Relaxed crystal structures

Ho3Al2 (P42/mnm), relaxed in r2SCAN:
{"group": "P4_2/mnm", "cell": {"a": 8.164, "c": 7.569}, "sites": [["Ho", "4d", 0, 0.5, 0.25], ["Ho", "4f", 0.1515, 0.1515, 0], ["Ho", "4g", 0.2989, 0.7011, 0], ["Al", "8j", 0.3813, 0.3813, 0.1971]]}

HoAl2 (Fd-3m), relaxed in PBEsol:
{"group": "Fd-3m", "origin": 2, "cell": {"a": 7.766}, "sites": [["Ho", "8a", 0.125, 0.125, 0.125], ["Al", "16d", 0.5, 0.5, 0.5]]}

HoGaAl (P-6m2), relaxed in r2SCAN:
{"group": "P-6m2", "cell": {"a": 4.363, "c": 3.659}, "sites": [["Ho", "1a", 0, 0, 0], ["Al", "1d", "1/3", "2/3", 0.5], ["Ga", "1f", "2/3", "1/3", 0.5]]}

HoAl (Pbcm), relaxed in r2SCAN:
{"group": "Pbcm", "cell": {"a": 5.795, "b": 11.334, "c": 5.575}, "sites": [["Ho", "4d", 0.5984, 0.1672, 0.25], ["Ho", "4d", 0.8372, 0.4844, 0.25], ["Al", "4c", 0.0675, 0.25, 0], ["Al", "4d", 0.3379, 0.4013, 0.25]]}

HoAlSn (Cmcm), relaxed in r2SCAN:
{"group": "Cmcm", "cell": {"a": 4.214, "b": 11.007, "c": 6.006}, "sites": [["Ho", "4c", 0, 0.3263, 0.25], ["Al", "4a", 0, 0, 0], ["Sn", "4c", 0, 0.6177, 0.25]]}

Ho2NiAl3 (R-3m), relaxed in r2SCAN:
{"group": "R-3m", "cell": {"a": 5.457, "c": 12.835}, "sites": [["Ho", "6c", 0, 0, 0.3757], ["Ni", "3a", 0, 0, 0], ["Al", "9d", 0.5, 0, 0.5]]}
